Relaxed structures: P63/mmc Mg(0001) on I4/mcm W5Si3(101)

12 cells of Mg(0001) on 2 of W5Si3(101), with [1-210] along [010]; the film is strained by +1.8% and −0.9% in the plane and −0.1% along its normal. The learned potential PET-MAD placed the film on the substrate, for up to three pairs of terminations. DFT then relaxed up to 6 Å on each side of the interface, with the rest of the substrate held and the rest of the film rigid, and the same atoms of each slab alone.

The interface (Mg60Si36W60), relaxed in r2SCAN+rVV10:
156
Lattice="-6.3779 7.169 0 -8.0583 -7.169 0 0 0 38.4" pbc="T T F"
W -8.419 -3.939 7.082
W -7.579 3.23 7.082
Si -10.803 -3.058 7.254
Si -3.584 -3.058 7.254
Si -11.409 0.553 7.277
Si -4.191 0.553 7.277
W -7.561 -6.396 7.421
W -6.721 0.773 7.421
Si -6.967 -1.905 7.602
W -9.327 -0.98 7.58
W -2.109 -0.98 7.58
Si -6.127 5.264 7.602
W -5.828 -4.195 7.853
W -4.988 2.974 7.853
W -9.378 1.725 8.273
W -2.16 1.725 8.273
W -12.032 -1.409 8.854
W -4.814 -1.409 8.854
Si -7.929 -4.873 9.454
W -9.177 -2.708 9.54
Si -7.089 2.296 9.454
W -8.337 4.461 9.54
W -7.461 -0.238 9.606
W -6.621 6.931 9.606
Si -4.261 -3.777 9.713
Si -3.42 3.392 9.713
W -12.031 1.169 9.849
W -4.813 1.169 9.849
Si -10.048 -0.352 10.054
Si -2.829 -0.352 10.054
W -6.604 -2.997 10.465
W -5.763 4.172 10.465
W -9.168 1.801 11.093
W -1.95 1.801 11.093
Si -12.948 -0.838 11.465
Si -5.73 -0.838 11.465
W -10.963 -2.355 11.746
W -3.745 -2.355 11.746
W -8.291 -0.969 11.848
W -7.451 6.2 11.848
Si -5.113 -4.542 11.881
Si -4.273 2.627 11.881
W -7.445 -5.653 11.976
W -6.605 1.516 11.976
Si -8.727 -3.497 12.22
Si -7.886 3.673 12.22
W -10.972 0.211 12.624
W -3.754 0.211 12.624
W -6.481 -2.895 13.287
W -5.641 4.274 13.287
Si -8.727 0.812 13.69
Si -1.508 0.812 13.69
W -9.994 2.979 13.936
W -2.779 2.99 13.942
W -9.162 -1.722 14.092
W -13.686 -0.32 14.145
Si -12.333 1.866 14.055
Si -5.119 1.866 14.056
W -8.304 5.454 14.066
W -6.476 -0.314 14.154
Si -4.494 -1.83 14.443
Si -11.723 -1.842 14.467
W -8.286 -4.473 14.796
W -7.441 2.698 14.8
W -10.83 0.328 15.478
W -3.606 0.344 15.473
Si -7.455 -2.329 15.928
Si -6.595 4.838 15.939
W -5.43 -3.812 16.073
W -4.584 3.323 16.1
Si -6.803 -6.044 16.244
W -8.282 0.061 16.321
W -1.047 0.07 16.301
Si -5.987 1.136 16.26
W -9.145 4.691 16.284
W -10.02 -2.439 16.36
Si -9.581 2.2 16.57
Si -2.346 2.227 16.569
W -12.637 -1.236 16.999
W -5.437 -1.237 16.959
W -8.115 -4.378 17.604
W -7.319 2.787 17.662
Si -3.196 -0.705 18.002
W -11.655 1.538 18.207
W -4.438 1.466 18.238
Si -10.493 -0.762 18.284
W -8.167 -1.727 18.469
W -9.917 3.911 18.541
W -7.296 5.539 18.474
Si -6.731 0.381 18.603
Si -5.27 3.942 18.601
W -10.781 -3.371 18.668
Si -6.066 -3.15 18.667
Si -13.838 0.43 18.673
W -1.811 1.184 18.897
W -9.139 1.277 18.965
Mg -7.999 -4.28 20.516
Mg -3.465 -0.907 20.65
Mg -7.921 3.752 20.689
Mg -9.796 -1.832 20.948
Mg -11.835 0.432 20.903
Mg -5.78 1.562 20.9
Mg -4.556 -3.99 21.001
Mg -6.66 -1.437 20.962
Mg -4.777 4.735 21.05
Mg -0.572 -0.214 21.128
Mg -2.882 2.285 21.172
Mg -8.682 0.896 21.592
Mg -6.025 -4.988 23.498
Mg -8.107 -2.621 23.514
Mg -4.971 -2.058 23.517
Mg -6.2 3.29 23.462
Mg -9.059 -5.578 23.599
Mg -11.184 -3.22 23.647
Mg -1.929 -1.482 23.563
Mg -13.304 -0.806 23.606
Mg -4.029 0.894 23.593
Mg -10.277 -0.244 23.695
Mg -7.006 0.277 23.739
Mg -9.292 2.776 23.714
Mg -7.666 -4.406 26.187
Mg -4.588 -3.808 26.187
Mg -9.792 -2.016 26.187
Mg -6.714 -1.419 26.187
Mg -3.637 -0.821 26.187
Mg -0.559 -0.224 26.187
Mg -11.918 0.374 26.187
Mg -8.841 0.971 26.187
Mg -5.763 1.568 26.187
Mg -2.685 2.166 26.187
Mg -7.889 3.958 26.187
Mg -4.811 4.556 26.187
Mg -9.037 -5.628 28.778
Mg -5.959 -5.03 28.778
Mg -11.162 -3.238 28.778
Mg -8.085 -2.64 28.778
Mg -5.007 -2.043 28.778
Mg -1.93 -1.446 28.778
Mg -13.288 -0.848 28.778
Mg -10.211 -0.251 28.778
Mg -7.133 0.347 28.778
Mg -4.056 0.944 28.778
Mg -9.259 2.736 28.778
Mg -6.182 3.334 28.778
Mg -7.668 -4.407 31.39
Mg -4.59 -3.81 31.39
Mg -9.794 -2.018 31.39
Mg -6.716 -1.42 31.39
Mg -3.639 -0.823 31.39
Mg -0.561 -0.225 31.39
Mg -11.92 0.372 31.39
Mg -8.842 0.97 31.39
Mg -5.765 1.567 31.39
Mg -2.687 2.164 31.39
Mg -7.891 3.957 31.39
Mg -4.813 4.554 31.39

The strained slab of P63/mmc Mg(0001) alone (Mg60), relaxed in r2SCAN+rVV10:
60
Lattice="-6.3779 7.169 0 -8.0583 -7.169 0 0 0 24" pbc="T T F"
Mg -7.693 -4.414 6.803
Mg -4.618 -3.819 6.801
Mg -9.821 -2.028 6.803
Mg -6.743 -1.426 6.802
Mg -3.665 -0.833 6.801
Mg -0.588 -0.233 6.806
Mg -11.947 0.363 6.8
Mg -8.869 0.962 6.802
Mg -5.791 1.558 6.802
Mg -2.713 2.155 6.804
Mg -7.917 3.948 6.808
Mg -4.84 4.544 6.805
Mg -9.066 -5.638 9.415
Mg -5.988 -5.043 9.411
Mg -11.192 -3.249 9.414
Mg -8.113 -2.65 9.414
Mg -5.04 -2.054 9.414
Mg -1.963 -1.458 9.414
Mg -13.319 -0.86 9.415
Mg -10.242 -0.262 9.413
Mg -7.164 0.337 9.415
Mg -4.085 0.933 9.412
Mg -9.29 2.726 9.413
Mg -6.211 3.323 9.413
Mg -7.689 -4.413 11.998
Mg -4.611 -3.816 11.998
Mg -9.815 -2.024 11.998
Mg -6.737 -1.426 11.998
Mg -3.66 -0.829 11.998
Mg -0.582 -0.232 11.998
Mg -11.941 0.366 11.998
Mg -8.863 0.963 11.998
Mg -5.786 1.561 11.998
Mg -2.708 2.158 11.998
Mg -7.912 3.95 11.998
Mg -4.834 4.548 11.998
Mg -9.059 -5.635 14.588
Mg -5.982 -5.038 14.588
Mg -11.185 -3.246 14.588
Mg -8.108 -2.648 14.588
Mg -5.03 -2.051 14.588
Mg -1.953 -1.453 14.588
Mg -13.311 -0.856 14.588
Mg -10.234 -0.259 14.588
Mg -7.156 0.339 14.588
Mg -4.079 0.936 14.588
Mg -9.282 2.729 14.588
Mg -6.205 3.326 14.588
Mg -7.691 -4.415 17.2
Mg -4.613 -3.817 17.2
Mg -9.817 -2.025 17.2
Mg -6.739 -1.428 17.2
Mg -3.662 -0.83 17.2
Mg -0.584 -0.233 17.2
Mg -11.943 0.365 17.2
Mg -8.865 0.962 17.2
Mg -5.788 1.559 17.2
Mg -2.71 2.157 17.2
Mg -7.913 3.949 17.2
Mg -4.836 4.546 17.2

The interface (Mg60Si36W60), relaxed in r2SCAN+rVV10:
156
Lattice="-6.3779 7.169 0 -8.0583 -7.169 0 0 0 38.4" pbc="T T F"
W -12.196 -1.437 6.915
W -4.978 -1.437 6.915
W -8.341 -4.058 7.434
Si -11.297 0.839 7.39
Si -4.079 0.839 7.39
W -7.501 3.111 7.434
Si -10.695 -3.228 7.687
Si -9.855 3.942 7.687
W -7.406 -6.56 7.829
W -6.566 0.61 7.829
W -9.525 -0.954 7.945
W -2.307 -0.954 7.945
Si -7.187 -1.914 8.109
Si -6.347 5.255 8.109
W -5.855 -4.089 8.216
W -5.015 3.08 8.216
W -9.319 1.664 8.733
W -2.1 1.664 8.733
W -12.075 -1.409 9.38
W -4.857 -1.409 9.38
Si -7.906 -4.857 9.817
Si -7.065 2.312 9.817
W -9.2 -2.684 9.955
W -8.36 4.485 9.955
W -7.449 -0.222 10.057
Si -10.651 3.366 10.124
Si -3.433 3.366 10.124
W -6.609 6.947 10.057
W -12.04 1.173 10.267
W -4.822 1.173 10.267
Si -10.044 -0.34 10.481
Si -2.826 -0.34 10.481
W -6.613 -3.002 10.9
W -5.773 4.167 10.9
W -9.17 1.805 11.544
W -1.952 1.805 11.544
Si -12.975 -0.846 11.954
Si -5.757 -0.846 11.954
W -10.972 -2.369 12.177
W -3.754 -2.369 12.177
Si -5.118 -4.553 12.293
W -8.307 -0.968 12.293
W -1.088 -0.968 12.293
Si -4.277 2.616 12.293
W -7.445 -5.653 12.409
W -6.605 1.516 12.409
Si -8.727 -3.497 12.653
Si -7.886 3.673 12.653
W -10.972 0.211 13.057
W -3.754 0.211 13.057
W -6.481 -2.895 13.72
W -5.641 4.274 13.72
Si -8.728 0.817 14.127
Si -1.511 0.814 14.131
W -10.004 2.985 14.393
W -2.785 2.983 14.397
W -9.156 -1.717 14.513
W -1.945 -1.723 14.513
Si -12.333 1.862 14.476
Si -5.111 1.858 14.482
W -13.7 -0.324 14.594
W -6.486 -0.321 14.596
Si -11.714 -1.81 14.855
Si -4.508 -1.815 14.881
W -8.274 -4.466 15.238
W -7.435 2.695 15.233
W -3.585 0.341 15.935
W -10.799 0.364 15.926
Si -7.469 -2.332 16.385
Si -6.619 4.822 16.354
W -5.455 -3.814 16.49
W -4.605 3.34 16.506
W -10.044 -2.462 16.737
W -2.82 -2.482 16.734
Si -13.176 1.113 16.664
Si -5.974 1.123 16.676
W -8.274 0.063 16.773
W -1.035 0.058 16.769
Si -2.383 2.17 17.138
Si -9.596 2.191 17.181
W -12.63 -1.268 17.364
W -5.435 -1.241 17.418
W -8.161 -4.437 18.022
W -7.3 2.766 18.053
Si -10.471 -0.561 18.517
Si -3.174 -0.638 18.48
W -4.528 1.542 18.648
W -11.759 1.637 18.63
W -7.305 5.413 18.846
W -8.286 -1.72 18.886
W -10.777 -3.33 18.978
W -3.735 -3.225 18.974
Si -13.927 0.359 19.011
Si -6.847 0.391 19.011
Si -6.226 -3.086 19.053
Si -5.241 4 19.073
Mg -1.833 1.039 19.98
Mg -9.281 1.377 20.162
Mg -4.601 -0.456 20.812
Mg -8.452 -3.754 20.987
Mg -6.537 2.268 20.994
Mg -10.462 -1.498 21.183
Mg -12.448 0.918 21.338
Mg -8.635 4.721 21.294
Mg -5.742 5.487 21.289
Mg -5.044 -3.542 21.443
Mg -3.702 2.812 21.365
Mg -7.501 -0.891 21.453
Mg -8.1 -5.716 23.587
Mg -3.066 0.834 23.624
Mg -8.357 2.641 23.611
Mg -10.168 -3.318 23.783
Mg -7.093 -2.754 23.785
Mg -4.063 -2.042 23.826
Mg -12.304 -0.935 23.786
Mg -9.279 -0.277 23.781
Mg -6.119 0.344 23.753
Mg -5.308 3.315 23.795
Mg -11.368 2.065 23.942
Mg -7.362 5.678 23.878
Mg -8.498 -3.917 26.365
Mg -5.42 -3.32 26.365
Mg -10.624 -1.528 26.365
Mg -7.546 -0.93 26.365
Mg -4.469 -0.333 26.365
Mg -1.391 0.265 26.365
Mg -12.75 0.862 26.365
Mg -9.672 1.459 26.365
Mg -6.595 2.057 26.365
Mg -3.517 2.654 26.365
Mg -8.721 4.447 26.365
Mg -5.643 5.044 26.365
Mg -8.076 -5.686 28.956
Mg -10.202 -3.296 28.956
Mg -7.125 -2.698 28.956
Mg -4.047 -2.101 28.956
Mg -12.328 -0.906 28.956
Mg -9.251 -0.309 28.956
Mg -6.173 0.289 28.956
Mg -3.096 0.886 28.956
Mg -11.377 2.081 28.956
Mg -8.299 2.678 28.956
Mg -5.222 3.276 28.956
Mg -7.347 5.665 28.956
Mg -8.496 -3.916 31.567
Mg -5.419 -3.318 31.567
Mg -10.622 -1.526 31.567
Mg -7.545 -0.929 31.567
Mg -4.467 -0.331 31.567
Mg -1.389 0.266 31.567
Mg -12.748 0.864 31.567
Mg -9.67 1.461 31.567
Mg -6.593 2.058 31.567
Mg -3.515 2.656 31.567
Mg -8.719 4.448 31.567
Mg -5.641 5.045 31.567

The interface (Mg60Si36W60), relaxed in r2SCAN+rVV10:
156
Lattice="-6.3779 7.169 0 -8.0583 -7.169 0 0 0 38.4" pbc="T T F"
Si -11.358 0.499 7.016
Si -4.14 0.499 7.016
Si -10.638 -3.115 7.207
Si -9.798 4.054 7.207
W -7.47 -6.614 7.327
W -6.63 0.555 7.327
W -9.298 -0.918 7.429
W -2.08 -0.918 7.429
Si -7.069 -2.124 7.597
Si -6.229 5.045 7.597
W -5.75 -4.333 7.659
W -4.91 2.836 7.659
W -9.392 1.658 8.162
W -2.174 1.658 8.162
W -12.055 -1.418 8.645
W -4.837 -1.419 8.645
Si -7.926 -4.871 9.095
Si -7.086 2.299 9.095
W -9.175 -2.702 9.413
W -8.334 4.467 9.413
Si -4.254 -3.769 9.517
W -7.416 -0.255 9.482
Si -3.414 3.4 9.517
W -6.576 6.914 9.482
W -12.006 1.165 9.666
W -4.788 1.165 9.666
Si -10.058 -0.366 9.864
Si -2.84 -0.366 9.864
W -6.613 -3.022 10.249
W -5.773 4.147 10.249
W -9.174 1.792 10.903
W -1.956 1.792 10.903
Si -12.953 -0.863 11.323
Si -5.735 -0.864 11.323
W -10.969 -2.364 11.566
W -3.751 -2.364 11.566
Si -5.115 -4.547 11.694
W -8.303 -0.962 11.685
W -1.085 -0.962 11.685
Si -4.275 2.623 11.694
W -7.445 -5.655 11.77
W -6.605 1.514 11.77
Si -8.727 -3.497 12.04
Si -7.886 3.673 12.04
W -10.972 0.211 12.444
W -3.754 0.211 12.444
W -6.481 -2.895 13.107
W -5.641 4.274 13.107
Si -8.727 0.812 13.511
Si -1.508 0.812 13.511
W -10.008 2.969 13.755
W -2.79 2.969 13.755
Si -5.958 -5.3 13.871
W -9.147 -1.716 13.871
W -1.929 -1.716 13.871
Si -5.118 1.869 13.871
W -13.693 -0.308 13.969
W -6.476 -0.302 13.979
Si -11.694 -1.837 14.228
Si -4.474 -1.829 14.211
W -8.287 -4.476 14.612
W -7.446 2.691 14.624
W -10.828 0.335 15.296
W -3.618 0.326 15.3
Si -7.46 -2.337 15.714
Si -6.613 4.821 15.734
W -5.422 -3.825 15.902
W -4.591 3.317 15.937
Si -6.797 -6.03 16.06
W -10.017 -2.484 16.132
W -8.261 0.034 16.146
W -1.022 0.03 16.148
Si -5.967 1.157 16.093
W -9.169 4.679 16.115
Si -9.566 2.189 16.429
Si -2.356 2.185 16.401
W -12.638 -1.27 16.718
W -5.446 -1.257 16.701
W -8.145 -4.325 17.404
W -7.329 2.856 17.478
Si -3.133 -0.766 17.9
Si -10.349 -0.772 17.974
W -11.617 1.439 18.02
W -4.439 1.377 18.138
W -7.158 5.525 18.34
Si -7.58 -6.571 18.448
W -10.868 -3.307 18.43
W -3.625 -3.217 18.439
W -8.04 -1.706 18.352
Si -6.869 0.53 18.398
Si -6.111 -3.372 18.484
W -1.87 1.195 18.749
Si -5.314 3.697 18.703
W -9.195 1.295 18.864
W -12.545 -1.221 19.256
W -5.328 -1.17 19.264
Mg -8.263 -4.125 20.314
Mg -7.888 3.624 20.451
Mg -10.033 -1.621 20.706
Mg -2.971 -0.891 20.715
Mg -5.827 1.37 20.841
Mg -0.287 -0.101 21.032
Mg -11.807 0.857 21.019
Mg -4.638 -3.467 21.118
Mg -2.947 2.249 21.084
Mg -7.17 -1.459 21.324
Mg -5.008 4.423 21.482
Mg -8.861 1.099 21.596
Mg -9.302 -3.502 23.452
Mg -5.215 -0.131 23.452
Mg -7.218 -5.901 23.61
Mg -3.057 -2.45 23.597
Mg -11.447 -1.132 23.592
Mg -2.164 0.573 23.633
Mg -7.254 2.449 23.621
Mg -6.236 -3.014 23.75
Mg -10.544 1.862 23.801
Mg -4.246 2.886 23.798
Mg -6.476 5.446 23.804
Mg -8.358 -0.594 23.88
Mg -7.592 -4.205 26.281
Mg -4.514 -3.608 26.281
Mg -9.718 -1.815 26.281
Mg -6.64 -1.218 26.281
Mg -3.563 -0.621 26.281
Mg -0.485 -0.023 26.281
Mg -11.844 0.574 26.281
Mg -8.766 1.172 26.281
Mg -5.689 1.769 26.281
Mg -2.611 2.366 26.281
Mg -7.815 4.159 26.281
Mg -4.737 4.756 26.281
Mg -7.17 -5.973 28.872
Mg -9.296 -3.584 28.872
Mg -6.219 -2.986 28.872
Mg -3.141 -2.389 28.872
Mg -11.422 -1.194 28.872
Mg -8.345 -0.597 28.872
Mg -5.267 0.001 28.872
Mg -2.19 0.598 28.872
Mg -10.471 1.793 28.872
Mg -7.393 2.39 28.872
Mg -4.316 2.988 28.872
Mg -6.442 5.378 28.872
Mg -7.59 -4.204 31.483
Mg -4.513 -3.606 31.483
Mg -9.716 -1.814 31.483
Mg -6.639 -1.216 31.483
Mg -3.561 -0.619 31.483
Mg -0.484 -0.022 31.483
Mg -11.842 0.576 31.483
Mg -8.765 1.173 31.483
Mg -5.687 1.771 31.483
Mg -2.61 2.368 31.483
Mg -7.813 4.16 31.483
Mg -4.736 4.758 31.483
